Relaxed point defects in TiMgN2 (Pmc21)

Each is one defect in a periodic cell, named by the atoms that it adds and removes. Nearby atoms may have rearranged, and its site needn't be the most stable one. Unless it was free, the lattice is the bulk crystal's, which may come from another functional.

One N vacancy (Mg24N47Ti24), relaxed in r2SCAN:
95
Lattice="0 6.1891 -8.5393 -10.3708 -6.1891 0 -20.7417 -12.3783 17.0786" pbc="T T T"
N -6.916 1.97 -6.651
Mg -3.474 4.098 -6.651
Ti -8.642 1.008 -6.648
Ti -8.642 -1.026 -4.555
N -10.369 -1.986 -4.525
N -8.642 0.911 -4.514
N -5.188 0.907 -4.514
Mg -3.454 2.089 -4.515
Ti -8.642 1.01 -2.456
N -17.295 -4.228 -2.381
N -13.828 -4.227 -2.382
N -10.359 -4.229 -2.382
Mg -13.827 -2.091 -2.381
Mg -10.389 -2.113 -2.409
Mg -6.896 -2.113 -2.409
N -8.642 -0.927 -2.401
N -5.192 -0.919 -2.376
Ti -5.184 0.994 -2.393
Ti -1.73 0.994 -2.369
Ti -8.642 -1.038 -0.422
N -12.097 -5.282 -0.25
Ti -5.192 -0.999 -0.252
N -19.013 -5.345 -0.183
N -15.556 -5.282 -0.244
Mg -13.83 -4.1 -0.247
Mg -10.376 -4.096 -0.235
N -10.344 -1.974 -0.236
N -6.941 -1.974 -0.236
N -15.584 -7.099 1.888
N -12.103 -7.106 1.887
Ti -15.553 -5.193 1.888
Ti -12.101 -5.185 1.889
N -17.298 -4.233 1.888
N -13.823 -4.223 1.888
N -10.368 -4.219 1.889
Mg -13.81 -2.091 1.889
Mg -10.334 -2.075 1.889
Mg -6.95 -2.075 1.889
N -20.716 -8.163 4.014
N -17.311 -8.163 4.014
N -13.834 -8.153 4.02
Ti -15.563 -7.188 4.03
Ti -12.103 -7.198 4.008
N -19.013 -5.347 3.957
N -15.557 -5.281 4.02
N -12.097 -5.282 4.026
Mg -13.83 -4.1 4.024
Mg -10.376 -4.096 4.014
Mg -6.909 -4.096 4.014
Ti -19.013 -7.227 4.203
Ti -12.101 -5.195 6.146
N -27.667 -10.418 6.158
N -24.198 -10.417 6.158
N -20.731 -10.418 6.158
Mg -24.199 -8.28 6.158
Mg -20.761 -8.302 6.187
Mg -17.266 -8.302 6.187
N -19.013 -7.116 6.178
N -15.562 -7.108 6.151
N -12.093 -7.108 6.163
Ti -19.013 -5.179 6.237
Ti -15.555 -5.195 6.17
N -29.384 -11.468 8.289
N -25.929 -11.471 8.289
N -22.47 -11.471 8.295
Mg -24.196 -10.289 8.293
Mg -20.727 -10.321 8.291
Mg -17.299 -10.321 8.291
N -20.741 -8.174 8.302
N -17.286 -8.174 8.302
N -13.821 -8.153 8.295
Ti -19.013 -7.215 8.336
Ti -15.552 -7.197 8.31
Ti -12.093 -7.188 8.288
N -29.384 -13.302 10.428
N -25.924 -13.295 10.427
N -22.442 -13.289 10.427
Ti -25.925 -11.374 10.429
Ti -22.473 -11.382 10.428
Ti -19.013 -11.338 10.426
N -24.204 -10.412 10.427
N -20.729 -10.422 10.427
Mg -20.752 -8.299 10.428
Mg -17.274 -8.299 10.428
Ti -25.923 -13.387 12.547
N -27.657 -14.364 12.554
N -24.192 -14.342 12.56
Ti -22.464 -13.378 12.569
N -22.47 -11.47 12.559
Mg -20.726 -10.322 12.564
Mg -17.3 -10.322 12.564
N -22.465 -13.297 14.69
Mg -27.651 -16.474 16.843
N -24.206 -14.342 16.834
Ti -22.474 -13.386 16.849
